Relaxed crystal structures

SrAgGa6 (P4/mmm), relaxed in r2SCAN:
{"group": "P4/mmm", "cell": {"a": 4.547, "c": 7.841}, "sites": [["Sr", "1a", 0, 0, 0], ["Ag", "1b", 0, 0, 0.5], ["Ga", "2h", 0.5, 0.5, 0.159], ["Ga", "4i", 0, 0.5, 0.3268]]}

LaPdGa6 (P4/mmm), relaxed in r2SCAN:
{"group": "P4/mmm", "cell": {"a": 4.402, "c": 7.842}, "sites": [["La", "1a", 0, 0, 0], ["Pd", "1b", 0, 0, 0.5], ["Ga", "2h", 0.5, 0.5, 0.1544], ["Ga", "4i", 0, 0.5, 0.3297]]}

KPtGa6 (P4/mmm), relaxed in r2SCAN:
{"group": "P4/mmm", "cell": {"a": 4.378, "c": 8.256}, "sites": [["K", "1a", 0, 0, 0], ["Pt", "1b", 0, 0, 0.5], ["Ga", "2h", 0.5, 0.5, 0.1536], ["Ga", "4i", 0, 0.5, 0.3323]]}

KPtGa6 (P4/mmm), relaxed in PBEsol:
{"group": "P4/mmm", "cell": {"a": 4.341, "c": 8.29}, "sites": [["K", "1a", 0, 0, 0], ["Pt", "1b", 0, 0, 0.5], ["Ga", "2h", 0.5, 0.5, 0.1521], ["Ga", "4i", 0, 0.5, 0.3317]]}

RbPtGa6 (P4/mmm), relaxed in r2SCAN:
{"group": "P4/mmm", "cell": {"a": 4.432, "c": 8.302}, "sites": [["Rb", "1a", 0, 0, 0], ["Pt", "1b", 0, 0, 0.5], ["Ga", "2h", 0.5, 0.5, 0.1578], ["Ga", "4i", 0, 0.5, 0.3357]]}

BaAu3Ga4 (P4/mmm), relaxed in r2SCAN:
{"group": "P4/mmm", "cell": {"a": 4.499, "c": 8.496}, "sites": [["Ba", "1a", 0, 0, 0], ["Au", "1b", 0, 0, 0.5], ["Au", "2h", 0.5, 0.5, 0.1703], ["Ga", "4i", 0, 0.5, 0.3321]]}

BaPtAu2Ga4 (P4/mmm), relaxed in PBEsol:
{"group": "P4/mmm", "cell": {"a": 4.393, "c": 8.465}, "sites": [["Ba", "1a", 0, 0, 0], ["Pt", "1b", 0, 0, 0.5], ["Au", "2h", 0.5, 0.5, 0.1671], ["Ga", "4i", 0, 0.5, 0.3373]]}

KPtGa6 (P4/nmm), relaxed in r2SCAN:
{"group": "P4/nmm", "origin": 1, "cell": {"a": 4.349, "c": 16.688}, "sites": [["K", "2c", 0, 0.5, 0.1679], ["Pt", "2c", 0, 0.5, 0.4156], ["Ga", "2a", 0, 0, 0], ["Ga", "2b", 0, 0, 0.5], ["Ga", "2c", 0, 0.5, 0.9106], ["Ga", "2c", 0, 0.5, 0.7566], ["Ga", "4f", 0, 0, 0.3315]]}

KPtGa6 (P4/nbm), relaxed in r2SCAN:
{"group": "P4/nbm", "origin": 1, "cell": {"a": 6.03, "c": 9.585}, "sites": [["K", "2c", 0, 0.5, 0], ["Pt", "2b", 0, 0, 0.5], ["Ga", "4g", 0, 0, 0.2101], ["Ga", "8m", 0.1539, 0.6539, 0.3645]]}
